Relaxed structures: AlP/In0.25Ga0.75P on Al0.125Ga0.875P(001)

Each layer is strained to the substrate's lattice, and an alloy is one quasirandom cell.

Bulk In0.25Ga0.75P, strained in its (001) plane (12 Ga, 4 In and 16 P atoms), relaxed in r2SCAN+rVV10:
32
Lattice="7.6919 0 0 0 7.6919 0 0 0 11.2995" pbc="T T T"
Ga 3.896 3.863 0.678
Ga 7.634 3.87 0.669
Ga 3.914 7.671 0.686
In 7.639 7.67 0.68
P 1.915 3.849 1.93
P 2.025 7.69 2.023
P 5.767 3.862 2.145
P 5.683 7.682 2.239
In 1.934 1.948 3.551
Ga 5.751 1.944 3.57
In 1.935 5.745 3.555
Ga 5.752 5.752 3.565
P 7.601 1.925 5.032
P 3.947 5.757 5.031
P 7.588 5.767 5.01
P 3.932 1.935 5.053
Ga 3.888 3.86 6.383
Ga 7.639 3.86 6.383
Ga 3.893 7.677 6.386
Ga 7.643 7.677 6.384
P 1.931 3.932 7.663
P 1.924 7.601 7.685
P 5.767 0.002 7.815
P 5.75 3.845 7.793
Ga 1.945 5.751 9.143
In 1.947 1.934 9.161
Ga 5.749 1.939 9.161
Ga 5.755 5.754 9.154
P 7.684 5.68 10.473
P 7.585 2.017 10.567
P 3.867 5.768 10.564
P 3.958 1.919 10.657

A superlattice of the two layers (24 Al, 17 Ga, 7 In and 48 P atoms), relaxed in r2SCAN:
96
Lattice="7.6919 0 0 0 7.6919 0 0 0 33.4062" pbc="T T T"
Al 3.88 0.006 0.711
Al 7.655 0.005 0.698
Al 7.655 3.843 0.708
Al 3.88 3.842 0.751
P 1.918 0.004 2.037
P 5.772 0.003 2.112
P 1.912 3.843 2.054
P 5.78 3.845 2.13
Al 1.92 1.92 3.428
Al 1.92 5.773 3.422
Al 5.773 1.92 3.477
Al 5.773 5.774 3.473
P 0.013 1.922 4.82
P 3.834 1.923 4.815
P 0.014 5.771 4.817
P 3.834 5.77 4.812
Al 0.008 0 6.182
Al 3.841 0 6.182
Al 0.007 3.847 6.183
Al 3.841 3.847 6.182
P 1.923 0 7.55
P 5.773 0 7.541
P 5.771 3.847 7.546
P 1.924 3.847 7.555
Al 1.922 1.92 8.915
Al 5.775 1.92 8.914
Al 1.922 5.773 8.915
Al 5.775 5.773 8.914
P 0.005 1.92 10.29
P 3.846 1.912 10.272
P 0.005 5.772 10.289
P 3.846 5.78 10.271
Al 3.842 3.847 11.612
Al 0.01 0 11.665
Al 3.842 -0.001 11.656
Al 0.011 3.847 11.654
P 1.951 3.847 13.009
P 5.749 3.847 12.974
P 5.768 7.691 13.017
P 1.93 7.69 13.05
Al 1.95 1.942 14.401
Al 5.751 1.942 14.353
Al 5.752 5.749 14.357
Al 1.95 5.75 14.407
P 7.672 2.02 15.68
P 7.671 5.672 15.687
P 3.877 1.923 15.779
P 3.879 5.768 15.786
In 7.646 0.004 17.146
Ga 7.647 3.842 17.145
Ga 3.897 0.003 17.159
Ga 3.882 3.842 17.158
P 1.913 3.843 18.419
P 2.02 0.002 18.505
P 5.767 3.835 18.605
P 5.681 0.009 18.693
In 1.93 1.945 20.034
Ga 5.749 1.94 20.048
In 1.93 5.746 20.027
Ga 5.749 5.75 20.003
P 3.932 1.933 21.525
P 7.596 1.923 21.504
P 3.952 5.756 21.485
P 7.576 5.767 21.466
Ga 3.889 3.863 22.843
Ga 7.634 3.863 22.843
Ga 3.892 7.672 22.845
Ga 7.637 7.672 22.844
P 1.929 3.932 24.118
P 1.92 7.599 24.138
P 5.764 0.001 24.274
P 5.749 3.846 24.251
In 1.944 1.932 25.616
Ga 5.749 1.939 25.614
Ga 1.942 5.751 25.593
Ga 5.754 5.755 25.608
P 7.683 5.683 26.923
P 7.582 2.015 27.022
P 3.865 5.769 27.009
P 3.958 1.919 27.107
Ga 3.893 3.867 28.419
Ga 7.63 3.874 28.414
Ga 3.914 7.668 28.428
In 7.639 7.668 28.434
P 1.914 3.853 29.667
P 2.03 7.689 29.768
P 5.761 3.872 29.885
P 5.678 7.672 29.985
Ga 5.746 1.947 31.289
In 1.94 1.953 31.283
In 1.939 5.742 31.295
Ga 5.745 5.748 31.328
P 7.595 1.929 32.742
P 3.939 1.946 32.784
P 3.931 5.749 32.803
P 7.601 5.765 32.76
